Relaxed surfaces of Hg2Ir2O7 (Fd-3m)

Miller indices refer to the conventional cell with roughly a = 10.2 Å. A slab's termination, or an adsorbate's site, needn't be the most stable one. Unless it was free, the lattice is the bulk crystal's, which may come from another functional.

A (111) slab (8 Hg, 8 Ir and 28 O atoms, net moment 3.2 μB), relaxed in r2SCAN with the first 18 atoms held:
44
Lattice="7.2196 0 0 -3.6098 6.2523 0 0 0 24.6358" pbc="T T F"
O 0.389 2.309 10.742
O 3.221 2.309 10.742
O 1.805 4.761 10.742
Ir 1.805 1.042 11.162
Hg 5.415 1.042 11.162
Ir 0 4.168 11.162
Ir 3.61 4.168 11.162
O -1.805 3.575 11.581
O -3.221 6.028 11.581
O -0.389 6.028 11.581
O 1.805 1.491 13.055
O 0.389 3.944 13.055
O 3.221 3.944 13.055
O 5.415 1.042 13.372
Hg 0 0 14.109
Hg 3.61 0 14.109
Hg -1.805 3.126 14.109
Ir 1.805 3.126 14.109
O -1.805 3.624 7.246
O -3.179 6.004 7.246
O -0.431 6.004 7.246
O 1.805 3.126 7.671
Hg 0.009 2.089 8.141
Hg 3.6 2.089 8.141
Ir -1.805 5.21 8.126
Hg 1.805 5.2 8.141
O 5.415 1.042 8.768
O 1.805 0.574 9.309
O -0.406 4.402 9.309
O 4.015 4.402 9.309
O -1.805 5.21 14.702
O 0.344 2.283 15.158
O 3.266 2.283 15.158
O 1.805 4.813 15.158
O 3.961 0.203 16.981
O 6.868 0.203 16.981
Ir 0.04 2.107 17.037
Ir 3.57 2.107 17.037
O 5.415 2.721 16.981
Ir 1.805 5.164 17.037
Hg -1.805 5.21 17.136
O 1.805 1.472 17.402
O 0.372 3.953 17.402
O 3.237 3.953 17.402

A (331) slab (20 Hg, 20 Ir and 70 O atoms, net moment 4.4 μB), relaxed in r2SCAN with the first 44 atoms held:
110
Lattice="7.2196 0 0 3.6098 15.7346 0 0 0 26.0317" pbc="T T F"
O 5.415 5.676 11.007
Ir 3.61 4.969 11.173
Ir 7.22 4.969 11.173
Ir 5.415 12.836 11.173
Hg 9.024 12.836 11.173
O 1.805 4.262 11.34
O 3.999 11.683 11.845
O 6.831 11.683 11.845
O 5.415 1.777 11.926
O 1.805 1.242 12.052
Hg 0 0 12.345
Hg 3.61 0 12.345
O 3.221 6.536 12.259
O 7.608 6.536 12.259
Ir 1.805 7.867 12.345
Hg 5.415 7.867 12.345
O 3.221 9.199 12.43
O 7.608 9.199 12.43
O 9.024 14.492 12.637
O 3.999 4.051 12.844
O 6.831 4.051 12.844
O 5.415 13.957 12.764
O 9.024 11.473 13.349
Hg 1.805 2.898 13.516
Ir 5.415 2.898 13.516
Ir 3.61 10.766 13.516
Ir 7.22 10.766 13.516
O 5.415 10.059 13.682
O 3.999 1.745 14.187
O 6.831 1.745 14.187
O 1.805 7.574 14.268
O 5.415 7.039 14.394
O 3.999 12.333 14.601
O 6.831 12.333 14.601
Hg 3.61 5.797 14.687
Hg 7.22 5.797 14.687
Ir 5.415 13.664 14.687
Hg 9.024 13.664 14.687
O 3.999 14.996 14.773
O 6.831 14.996 14.773
O 1.805 4.555 14.98
O 5.415 4.02 15.106
O 3.221 9.848 15.187
O 7.608 9.848 15.187
O 6.061 11.425 6.467
O 6.819 0.253 7.279
O 1.813 5.99 7.267
O 3.938 13.494 7.44
O 5.428 5.214 7.501
Hg 3.612 4.178 7.667
Hg 7.229 4.156 7.654
O 3.59 11.047 7.719
Ir 5.144 12.138 7.733
Hg 8.911 12.162 7.661
O 1.813 3.168 7.922
O 6.866 13.289 7.888
O 5.397 2.309 8.183
O 3.186 8.088 8.229
O 7.658 8.152 8.205
Ir 1.78 7.046 8.721
Hg 5.409 6.996 8.742
Ir 3.625 15.04 8.705
O 5.472 15.646 8.705
O 9.031 14.253 8.887
Ir 7.191 14.87 8.943
O 3.214 5.896 9.548
O 5.363 11.634 9.519
O 7.656 5.904 9.559
O 3.948 0.786 9.888
O 6.875 0.768 9.939
Hg 1.806 2.112 9.914
Hg 3.538 9.87 9.872
O 8.892 11.098 9.895
Ir 5.415 2.084 9.975
Hg 7.209 9.845 10.005
O 3.964 3.38 10.135
O 6.857 3.38 10.134
O 5.44 8.649 10.19
O 4.048 13.924 10.313
O 9.063 8.132 10.445
O 6.904 13.988 10.58
O 1.839 1.521 15.7
Ir 7.249 0.848 15.831
Hg 5.406 8.8 15.823
Ir 3.651 0.768 15.871
Ir 9.025 8.84 15.937
O 5.456 0.113 16.08
O 5.506 13.321 16.629
O 9.008 12.71 16.672
O 6.953 2.429 16.817
O 7.629 7.909 16.831
O 3.952 2.302 16.906
O 3.195 7.935 16.866
Ir 5.411 3.516 17.017
Hg 7.25 11.496 17.039
Hg 3.563 11.547 17.092
Hg 1.81 3.45 17.167
O 5.389 10.485 17.2
O 9.013 10.013 17.414
O 0.447 0.199 17.633
O 5.399 6.782 17.586
O 6.927 15.45 17.562
Ir 3.588 6.347 17.662
Ir 7.187 6.34 17.673
O 3.93 4.529 17.758
O 6.807 4.532 17.903
O 1.773 5.854 17.855
Ir 5.245 14.548 17.935
Hg 9.068 14.604 18.193
O 3.802 13.75 18.811

A (211) slab (20 Hg, 20 Ir and 70 O atoms, net moment 12.2 μB), relaxed in r2SCAN:
110
Lattice="7.2196 0 0 0 17.6842 0 0 0 24.7405" pbc="T T F"
O 0.728 5.628 6.697
O 1.512 16.306 6.854
O 2.819 7.017 6.987
O 5.715 8.227 7.082
Hg 2.39 0.348 7.263
O 3.137 2.213 7.455
O 0.384 2.586 7.496
O 5.37 13.65 7.562
Ir 4.093 8.097 7.658
Hg 1.836 14.534 7.669
Ir 1.7 5.769 8.112
O 1.885 12.575 8.236
Hg 5.391 5.665 8.322
O 3.156 4.699 8.512
O 5.36 16.789 8.504
O 5.368 3.378 8.654
O 3.183 9.337 8.686
Ir 5.459 15.004 8.712
O 0.47 9.347 8.986
O 0.319 4.79 9.108
Hg 0.104 11.798 9.059
Hg 3.673 11.866 9.099
Ir 3.573 2.813 9.182
Ir 7.195 2.835 9.194
O 1.623 6.955 9.544
O 7.015 14.425 9.538
O 6.901 0.98 9.572
O 3.903 14.437 9.579
O 3.913 0.992 9.657
O 1.779 2.339 9.835
O 5.489 11.1 9.85
Ir 1.811 8.92 10.139
Hg 5.536 8.899 10.199
Hg 1.801 17.651 10.347
Ir 5.429 17.671 10.327
O 5.408 6.717 10.505
O 1.921 10.8 10.674
O 3.984 3.358 11.025
O 1.857 15.292 10.958
O 6.749 3.286 11.061
O 3.975 16.636 11.141
O 6.919 16.625 11.088
Hg 3.632 5.882 11.302
Hg 7.213 5.867 11.32
O 0.419 8.42 11.432
O 3.251 8.5 11.382
Ir 0.089 14.743 11.456
Ir 3.634 14.757 11.486
O 3.323 12.847 11.636
O 0.432 12.856 11.663
O 5.415 1.039 11.947
O 5.474 14.221 11.955
O 1.839 5.098 12.08
Hg 1.796 2.947 12.37
Ir 5.369 2.947 12.37
Ir 1.885 11.789 12.37
Hg 5.484 11.789 12.37
O 1.839 0.797 12.661
O 5.415 4.855 12.794
O 5.474 9.358 12.785
O 0.432 10.723 13.078
O 3.323 10.732 13.105
Ir 0.089 8.835 13.285
Ir 3.634 8.822 13.255
O 0.419 15.159 13.309
Hg 3.632 0.013 13.439
Hg 7.213 0.027 13.421
O 3.251 15.079 13.359
O 3.975 6.943 13.6
O 3.984 2.537 13.716
O 6.749 2.609 13.68
O 6.919 6.954 13.652
O 1.857 8.287 13.783
O 1.921 12.779 14.067
O 5.408 16.862 14.236
Hg 1.801 5.928 14.394
Ir 5.429 5.908 14.414
Hg 5.536 14.68 14.542
Ir 1.811 14.659 14.601
O 1.779 3.556 14.906
O 5.489 12.478 14.891
O 3.913 4.903 15.084
O 6.901 4.915 15.168
O 3.903 9.142 15.161
O 7.015 9.154 15.203
O 1.623 16.624 15.197
Ir 7.195 3.06 15.547
O 0.319 1.105 15.633
Ir 3.573 3.082 15.559
Hg 3.673 11.713 15.642
Hg 0.104 11.781 15.682
O 0.47 14.232 15.755
Ir 5.459 8.575 16.029
O 5.368 2.517 16.087
O 3.183 14.242 16.055
O 3.156 1.196 16.229
O 5.36 6.79 16.237
Hg 5.391 0.23 16.419
O 1.885 11.004 16.505
Ir 1.7 0.125 16.629
Hg 1.836 9.045 17.072
Ir 4.093 15.482 17.082
O 0.384 3.309 17.245
O 5.37 9.928 17.178
O 3.137 3.681 17.285
Hg 2.39 5.546 17.477
O 5.715 15.352 17.659
O 2.819 16.562 17.753
O 1.512 7.273 17.887
O 0.728 0.266 18.043

A (331) slab (20 Hg, 20 Ir and 70 O atoms, net moment 11.3 μB), relaxed in r2SCAN with the first 40 atoms held:
110
Lattice="7.2196 0 0 3.6098 15.7346 0 0 0 25.527" pbc="T T F"
O 5.415 7.332 11.007
Ir 3.61 6.625 11.173
Ir 7.22 6.625 11.173
Ir 5.415 14.492 11.173
Hg 9.024 14.492 11.173
O 1.805 5.918 11.34
O 3.999 13.339 11.845
O 6.831 13.339 11.845
O 5.415 3.434 11.926
O 1.805 2.898 12.052
Hg 3.61 1.656 12.345
Hg 7.22 1.656 12.345
O 3.221 8.192 12.259
O 7.608 8.192 12.259
Hg 5.415 9.524 12.345
Ir 9.024 9.524 12.345
O 3.221 10.855 12.43
O 7.608 10.855 12.43
O 5.415 0.414 12.637
O 3.999 5.708 12.844
O 6.831 5.708 12.844
O 5.415 15.613 12.764
O 9.024 13.129 13.349
Hg 1.805 4.555 13.516
Ir 5.415 4.555 13.516
Ir 3.61 12.422 13.516
Ir 7.22 12.422 13.516
O 5.415 11.715 13.682
O 3.999 3.402 14.187
O 6.831 3.402 14.187
O 9.024 9.231 14.268
O 5.415 8.695 14.394
O 3.999 13.989 14.601
O 6.831 13.989 14.601
Hg 3.61 7.453 14.687
Hg 7.22 7.453 14.687
Ir 5.415 15.321 14.687
Hg 9.024 15.321 14.687
O 0.389 0.917 14.773
O 3.221 0.917 14.773
O 3.991 1.772 7.293
O 6.838 1.772 7.293
O 1.805 7.638 7.261
O 4.03 12.583 7.31
O 6.799 12.583 7.31
O 5.415 6.846 7.496
Hg 3.606 5.809 7.651
Hg 7.223 5.809 7.651
Hg 9.024 13.745 7.687
Ir 5.415 13.664 7.776
O 3.989 14.993 7.824
O 6.841 14.993 7.824
O 1.805 4.822 7.916
O 5.415 3.921 8.19
O 3.183 9.763 8.223
O 7.646 9.763 8.223
Hg 5.415 8.649 8.724
Ir 9.024 8.688 8.718
Ir 3.6 0.909 8.759
Ir 7.229 0.909 8.759
O 5.415 0.12 8.903
O 1.805 1.601 8.865
O 3.199 7.547 9.549
O 7.63 7.547 9.549
O 5.415 13.258 9.616
O 9.024 12.733 9.831
Hg 1.805 3.771 9.919
Hg 3.576 11.492 9.939
Hg 7.253 11.492 9.939
O 3.963 2.413 9.951
O 6.866 2.413 9.951
Ir 5.415 3.731 9.984
O 3.975 5.037 10.131
O 6.854 5.037 10.131
O 5.415 10.315 10.177
O 9.024 9.786 10.444
O 3.997 15.618 10.433
O 6.832 15.618 10.433
O 1.805 6.227 14.897
O 3.27 11.477 15.136
O 7.559 11.477 15.136
O 5.415 5.702 15.239
Ir 3.655 2.46 15.847
Ir 7.175 2.46 15.847
O 1.805 3.154 15.815
Hg 5.415 10.461 15.829
O 5.415 1.763 15.935
Ir 9.024 10.509 15.901
O 9.024 14.35 16.6
O 5.415 14.985 16.665
O 3.227 9.599 16.81
O 7.602 9.599 16.81
O 3.939 3.985 16.91
O 6.89 3.985 16.91
Hg 3.586 13.225 17.036
Hg 7.244 13.225 17.036
Hg 1.805 5.12 17.136
Ir 5.415 5.15 17.09
O 5.415 12.163 17.197
O 9.024 11.668 17.356
O 5.415 8.434 17.601
Ir 1.805 0.781 17.678
O 3.404 1.539 17.688
O 7.426 1.539 17.688
Ir 3.616 8.016 17.65
Ir 7.214 8.016 17.65
O 3.964 6.2 17.823
O 6.866 6.2 17.823
O 1.805 7.533 17.802
Hg 9.024 14.539 19.426

A (111) slab (16 Hg, 16 Ir and 56 O atoms, net moment 0.1 μB), relaxed in r2SCAN with the first 38 atoms held:
88
Lattice="7.2196 0 0 0 12.5046 0 0 0 26.1095" pbc="T T F"
Hg 1.805 1.042 11.162
Ir 5.415 1.042 11.162
Ir 0 4.168 11.162
Ir 3.61 4.168 11.162
Ir 1.805 7.294 11.162
Hg 5.415 7.294 11.162
Ir 0 10.421 11.162
Ir 3.61 10.421 11.162
O 1.805 3.575 11.581
O 0.389 6.028 11.581
O 3.221 6.028 11.581
O 5.415 9.827 11.581
O 3.999 12.28 11.581
O 6.831 12.28 11.581
O 5.415 1.491 13.055
O 3.999 3.944 13.055
O 6.831 3.944 13.055
O 1.805 7.743 13.055
O 0.389 10.196 13.055
O 3.221 10.196 13.055
O 1.805 1.042 13.372
O 5.415 7.294 13.372
Hg 0 0 14.109
Hg 3.61 0 14.109
Hg 1.805 3.126 14.109
Ir 5.415 3.126 14.109
Hg 0 6.252 14.109
Hg 3.61 6.252 14.109
Ir 1.805 9.378 14.109
Hg 5.415 9.378 14.109
O 1.805 5.21 14.846
O 5.415 11.463 14.846
O 3.999 2.309 15.163
O 6.831 2.309 15.163
O 5.415 4.761 15.163
O 0.389 8.561 15.163
O 3.221 8.561 15.163
O 1.805 11.014 15.163
O 5.799 11.695 6.708
O 2.115 6.313 6.925
O 1.881 3.509 7.189
O 5.505 3.107 7.571
O 1.777 9.36 7.592
Hg 0.038 2.086 8.063
Hg 3.563 2.168 8.122
Ir 1.861 5.088 8.148
Hg 5.495 5.119 8.085
Hg 0.089 8.195 8.132
Hg 1.749 11.362 8.118
Hg 3.525 8.212 8.176
Ir 5.46 11.498 8.379
O 5.448 7.191 8.49
O 1.705 0.878 8.63
O 3.993 10.592 9.209
O 5.142 0.607 9.25
O 3.23 4.344 9.255
O 0.45 4.403 9.266
O 1.82 6.807 9.295
O 6.719 10.437 9.256
O 3.979 2.305 10.729
O 6.846 2.286 10.732
O 5.419 4.79 10.748
O 3.244 8.544 10.732
O 1.796 11.03 10.744
O 0.368 8.534 10.759
O 6.834 6.477 16.641
O 0.337 0.2 16.745
O 1.858 2.689 16.686
O 3.909 6.414 16.82
O 5.346 9.002 16.779
Ir 3.682 2.081 17.012
Ir 3.514 8.331 17.004
Ir 1.773 11.394 17.018
O 3.266 0.166 17.067
Ir 0.046 2.089 17.17
Hg 1.789 5.201 17.159
Ir 5.429 5.208 17.165
Ir 7.165 8.336 17.168
Hg 5.398 11.466 17.203
O 6.971 4.001 17.296
O 3.989 3.921 17.407
O 1.787 7.664 17.442
O 0.302 10.237 17.392
O 5.422 1.472 17.478
O 3.156 10.147 17.488
O 0.487 1.88 18.854
O 5.53 5.625 18.862
O 6.79 8.063 18.86

A (210) slab (20 Hg, 20 Ir and 70 O atoms, net moment 7.1 μB), relaxed in r2SCAN with the first 44 atoms held:
110
Lattice="10.21 0 0 -5.105 11.4151 0 0 0 25.4892" pbc="T T F"
O -0.726 2.854 10.585
O 3.279 2.854 10.585
O 6.381 2.854 10.585
O 3.829 9.053 10.83
O 6.381 8.315 11.076
Ir 0 1.142 11.155
Hg 5.105 1.142 11.155
O -1.276 5.383 11.234
Ir -2.552 6.849 11.155
Hg 2.552 6.849 11.155
O 1.276 4.645 11.48
O -4.379 10.844 11.726
O -1.276 10.844 11.726
O 1.826 10.844 11.726
O 6.381 5.629 11.972
O 3.829 4.891 12.218
Ir 2.552 3.425 12.297
Hg 7.657 3.425 12.297
Hg 0 9.132 12.297
Ir 5.105 9.132 12.297
O 1.276 1.958 12.376
O 8.934 1.22 12.622
O -1.826 7.42 12.868
O 1.276 7.42 12.868
O 4.379 7.42 12.868
O 3.829 2.204 13.113
Hg 2.552 0 13.438
Ir 7.657 0 13.438
O 6.381 1.466 13.359
Hg 0 5.708 13.438
Ir 5.105 5.708 13.438
O 3.829 9.949 13.517
O -3.829 9.211 13.763
O -1.276 3.995 14.009
O 1.826 3.995 14.009
O 5.831 3.995 14.009
O 1.276 10.195 14.255
O -1.276 9.457 14.501
Hg 0 2.283 14.58
Ir 5.105 2.283 14.58
Ir -2.552 7.991 14.58
Hg 2.552 7.991 14.58
O 6.381 6.524 14.659
O 3.829 5.786 14.905
O 5.478 0.474 6.251
O 6.634 5.999 6.72
O 2.121 1.521 7.337
O 8.809 1.546 7.375
O -0.934 6.999 7.41
O 1.601 7.619 7.621
Hg 10.081 0.038 7.798
Hg 2.539 5.683 7.786
Ir -0.072 11.356 7.791
Ir -2.302 5.922 7.867
O -0.482 9.582 7.908
O 3.619 3.828 8.076
O 3.101 9.732 8.336
O -4.032 9.815 8.314
O -1.302 4.478 8.479
Ir 2.519 2.424 8.782
O 1.22 3.764 8.802
Ir 0.163 7.924 8.784
Hg 5.09 8.115 8.828
O 4.197 1.204 8.903
Hg 7.651 2.207 8.921
O 6.259 0.005 9.272
O 6.987 6.09 9.472
O 4.072 6.444 9.532
O 0.772 6.245 9.565
O 1.363 1.077 9.76
O 8.91 0.295 10.03
Hg 5.062 4.542 9.984
Ir -0.039 4.56 10.026
Ir 2.558 10.234 9.984
Hg -2.648 10.28 9.997
O -1.312 8.032 10.106
O 1.27 8.767 10.139
O 1.158 0.509 15.144
O 4.329 0.609 15.136
O 8.383 0.674 15.134
O -1.265 6.832 15.584
Ir -0.02 10.329 15.648
Hg 7.657 4.67 15.742
O 1.305 6.126 15.705
Hg 5.09 10.269 15.731
O 3.752 3.031 15.793
Ir 2.557 4.592 15.777
O 6.415 2.309 16.092
O 0.796 8.648 16.123
O 3.989 8.547 16.254
O -3.285 8.458 16.373
O 1.345 3.317 16.709
Ir 7.635 0.922 16.868
Hg 5.045 6.821 16.874
O 1.173 11.092 16.881
Hg 2.614 1.174 17.038
Ir 0.137 7.108 17.003
O 9.016 2.162 17.249
O -1.151 10.524 17.206
O 3.232 5.088 17.41
O 6.347 5.261 17.372
Ir -0.344 3.707 17.478
Ir -2.406 9.256 17.732
Hg 5.007 3.543 17.78
O -0.218 5.421 17.821
O -1.189 7.95 18.215
Hg 2.414 9.264 18.175
O -3.325 10.745 18.23
O 3.268 11.17 18.155
O 1.498 7.418 18.291

A (110) slab (12 Hg, 12 Ir and 42 O atoms, net moment 6.5 μB), relaxed in r2SCAN with the first 30 atoms held:
66
Lattice="7.2196 0 0 0 10.21 0 0 0 25.1493" pbc="T T F"
O 3.999 1.276 10.77
O 6.831 1.276 10.77
O 0.389 8.934 10.77
O 3.221 8.934 10.77
Hg 1.805 2.552 11.159
Ir 5.415 2.552 11.159
Ir 1.805 7.657 11.159
Hg 5.415 7.657 11.159
O 3.999 3.829 11.547
O 6.831 3.829 11.547
O 0.389 6.381 11.547
O 3.221 6.381 11.547
Hg 0 0 12.963
Hg 3.61 0 12.963
O 1.805 1.276 12.963
O 5.415 1.826 12.963
O 1.805 4.379 12.963
Ir 0 5.105 12.963
Ir 3.61 5.105 12.963
O 5.415 5.831 12.963
O 1.805 8.384 12.963
O 5.415 8.934 12.963
O 3.999 3.829 14.38
O 6.831 3.829 14.38
O 0.389 6.381 14.38
O 3.221 6.381 14.38
Hg 1.805 2.552 14.768
Ir 5.415 2.552 14.768
Ir 1.805 7.657 14.768
Hg 5.415 7.657 14.768
Hg 1.805 4.403 6.68
O 0.441 6.519 6.999
O 3.168 6.519 6.999
Hg 5.415 7.657 7.575
O 3.826 1.276 7.744
O 7.003 1.276 7.744
Ir 1.805 7.598 7.656
Ir 5.415 2.022 7.968
O 0.388 8.867 7.981
O 3.221 8.867 7.981
O 5.415 9.495 9.2
O 5.415 3.302 9.296
Ir 0.052 10.185 9.332
Ir 3.558 10.185 9.332
O 1.805 0.694 9.441
O 1.805 3.937 9.427
Hg 0.007 5.075 9.363
Hg 3.603 5.075 9.363
O 5.415 6.217 9.449
O 1.805 6.881 9.367
O 3.901 1.352 15.221
O 6.929 1.352 15.221
O 0.296 8.863 15.214
O 3.314 8.863 15.214
O 5.415 9.501 16.341
O 1.805 0.709 16.354
Ir 0 0 16.484
Ir 3.61 0 16.484
O 5.415 3.098 16.495
O 1.805 4.091 16.48
O 5.415 6.119 16.478
O 1.805 7.115 16.497
Hg 0.001 5.106 16.582
Hg 3.609 5.106 16.582
O 3.619 10.208 18.192
O 7.21 10.208 18.192

A (311) slab (16 Hg, 16 Ir and 56 O atoms, net moment 5.9 μB), relaxed in r2SCAN with the first 34 atoms held:
88
Lattice="7.2196 0 0 -3.6098 11.9723 0 0 0 25.9705" pbc="T T F"
O 1.805 0.779 10.783
Ir 1.805 2.721 10.895
Hg 5.415 2.721 10.895
Ir 0 8.707 10.895
Ir 3.61 8.707 10.895
O 1.805 4.663 11.008
O 5.415 0.544 11.28
O 0.389 6.882 11.446
O 3.221 6.882 11.446
O -1.805 8.397 11.552
O 0.389 2.528 12.216
O 3.221 2.528 12.216
Hg 0 0 12.435
Hg 3.61 0 12.435
Hg -1.805 5.986 12.435
Ir 1.805 5.986 12.435
O 0.389 9.444 12.654
O 3.221 9.444 12.654
O 5.415 3.575 13.317
O 0.389 5.09 13.423
O 3.221 5.09 13.423
O -1.805 11.428 13.589
O 1.805 7.309 13.861
Ir 0 3.265 13.974
Ir 3.61 3.265 13.974
Hg -1.805 9.251 13.974
Ir 1.805 9.251 13.974
O 1.805 11.194 14.086
O -1.805 7.075 14.359
O -0.389 1.44 14.524
O 3.999 1.44 14.524
O 1.805 2.955 14.631
O 0.389 9.059 15.294
O 3.221 9.059 15.294
O -0.508 2.786 6.445
O 4.118 2.786 6.445
O -1.805 7.438 6.56
O 1.805 2.396 7.311
O 1.805 10.131 7.564
O -1.805 10.281 7.722
Hg 1.805 8.155 7.813
Ir 0.027 2.092 7.935
Ir 3.583 2.092 7.935
Ir -1.805 8.487 7.919
O 1.805 6.114 8.292
O 0.289 0.332 8.364
O 3.321 0.332 8.364
O 5.415 1.805 8.602
O -0.43 8.001 9.115
O 4.04 8.001 9.115
Hg 0.045 5.506 9.324
Hg 3.565 5.506 9.324
Hg 1.805 11.294 9.329
Ir -1.805 11.434 9.296
O 0.306 2.943 9.579
O 3.304 2.943 9.579
O 5.415 4.981 10.285
O 1.805 8.993 10.302
O -0.388 10.528 10.31
O 3.998 10.528 10.31
Ir 5.415 0.519 15.418
Hg 1.805 0.567 15.436
Hg 0.001 6.462 15.484
Hg 3.608 6.462 15.484
O -0.47 3.977 15.764
O 4.08 3.977 15.764
O 0.324 11.641 16.288
O 3.285 11.641 16.288
O -1.805 10.173 16.353
O 1.805 5.848 16.737
O 5.415 1.665 16.891
Hg 1.805 3.762 17.078
Ir 0.005 9.938 17.062
Ir 3.605 9.938 17.062
O 1.805 1.704 17.195
Ir 5.415 3.518 17.173
O 1.805 9.568 17.662
O 5.415 5.367 17.758
Ir -1.805 7.123 17.886
O -0.421 8.323 18.088
O 4.03 8.323 18.088
O -0.42 3.122 18.421
O 4.03 3.122 18.421
Hg 1.805 7.356 18.393
Hg -0.032 1.012 18.552
Hg 3.642 1.012 18.552
O -3.274 10.912 18.653
O -0.336 10.912 18.653

A (110) slab (12 Hg, 12 Ir and 42 O atoms, net moment 9.9 μB), relaxed in r2SCAN:
66
Lattice="7.2196 0 0 0 10.21 0 0 0 25.1493" pbc="T T F"
Hg 5.415 7.427 7.172
O 3.835 3.825 7.36
O 6.995 3.825 7.36
Ir 5.415 3.077 7.598
O 0.386 6.394 7.643
O 3.224 6.394 7.643
O 5.415 1.787 8.913
Ir 0.048 5.176 8.927
Ir 3.562 5.176 8.927
O 5.415 9.114 8.856
Hg 0.027 10.144 8.907
Hg 3.583 10.144 8.907
O 1.805 0.984 9.017
O 1.805 4.431 9.048
O 5.415 5.854 8.97
O 1.805 8.275 9.047
O 3.983 3.762 10.268
O 6.846 3.762 10.268
O 0.324 6.417 10.394
O 3.286 6.417 10.394
Hg 1.805 2.517 10.682
Ir 1.805 7.677 10.742
Ir 5.415 2.544 10.787
Hg 5.415 7.662 10.755
O 3.991 1.304 11.188
O 6.838 1.304 11.188
O 0.329 8.9 11.181
O 3.281 8.9 11.181
O 1.805 0.708 12.575
O 5.415 3.317 12.575
O 1.805 3.879 12.575
Hg 0.01 5.075 12.575
Hg 3.599 5.075 12.575
O 5.415 6.228 12.575
O 1.805 7.026 12.575
O 5.415 9.475 12.575
Ir 3.614 10.206 12.575
Ir 7.215 10.206 12.575
O 3.991 1.304 13.962
O 6.838 1.304 13.962
O 0.329 8.9 13.968
O 3.281 8.9 13.968
Ir 5.415 2.544 14.362
Ir 1.805 7.677 14.408
Hg 5.415 7.662 14.394
Hg 1.805 2.517 14.467
O 0.324 6.417 14.756
O 3.286 6.417 14.756
O 3.983 3.762 14.881
O 6.846 3.762 14.881
O 1.805 0.984 16.133
O 1.805 4.431 16.101
O 1.805 8.275 16.102
O 5.415 1.787 16.237
Ir 0.048 5.176 16.223
Ir 3.562 5.176 16.223
O 5.415 5.854 16.179
Hg 0.027 10.144 16.242
Hg 3.583 10.144 16.242
O 5.415 9.114 16.293
O 0.386 6.394 17.506
O 3.224 6.394 17.506
Ir 5.415 3.077 17.551
O 3.835 3.825 17.789
O 6.995 3.825 17.789
Hg 5.415 7.427 17.977

A (110) slab (12 Hg, 12 Ir and 42 O atoms, net moment 3.4 μB), relaxed in r2SCAN with the first 30 atoms held:
66
Lattice="7.2196 0 0 0 10.21 0 0 0 25.5382" pbc="T T F"
Hg 1.805 2.552 10.77
Ir 5.415 2.552 10.77
Ir 1.805 7.657 10.77
Hg 5.415 7.657 10.77
O 3.999 1.276 11.159
O 6.831 1.276 11.159
O 0.389 8.934 11.159
O 3.221 8.934 11.159
Ir 0 0 12.575
Ir 3.61 0 12.575
O 1.805 0.726 12.575
O 5.415 3.279 12.575
O 1.805 3.829 12.575
Hg 0 5.105 12.575
Hg 3.61 5.105 12.575
O 5.415 6.381 12.575
O 1.805 6.931 12.575
O 5.415 9.484 12.575
O 3.999 1.276 13.991
O 6.831 1.276 13.991
O 0.389 8.934 13.991
O 3.221 8.934 13.991
Hg 1.805 2.552 14.38
Ir 5.415 2.552 14.38
Ir 1.805 7.657 14.38
Hg 5.415 7.657 14.38
O 3.999 3.829 14.768
O 6.831 3.829 14.768
O 0.389 6.381 14.768
O 3.221 6.381 14.768
O 3.52 6.032 7.296
Hg 4.523 7.76 7.591
O 5.29 9.539 8.18
Hg 3.544 0.307 8.792
O 1.775 4.504 8.755
Hg 7.187 0.072 8.912
Ir 3.585 5.141 8.947
O 5.511 2.019 9.024
O 1.785 8.235 9.037
O 1.743 1.216 9.068
Ir 0.036 5.073 9.137
O 5.461 5.779 9.114
O 3.923 3.78 10.309
O 3.311 6.4 10.371
O 0.258 6.483 10.404
O 6.931 3.809 10.478
O 5.286 9.147 16.019
Hg 3.531 0.065 16.142
O 1.763 1.146 16.05
Hg 7.17 0.008 16.216
O 5.457 1.833 16.188
O 1.843 4.403 16.151
Ir 0.049 5.047 16.199
Ir 3.602 5.162 16.183
O 5.446 5.806 16.241
O 1.668 8.421 16.236
O 3.296 6.606 17.497
O 6.938 3.724 17.671
Ir 5.353 2.844 17.793
O 3.997 4.041 17.756
O 0.394 6.156 17.815
Ir 1.527 7.605 17.891
Hg 5.253 7.583 17.96
O 7.13 8.613 18.164
O 5.013 1.429 18.735
O 2.411 8.089 19.288
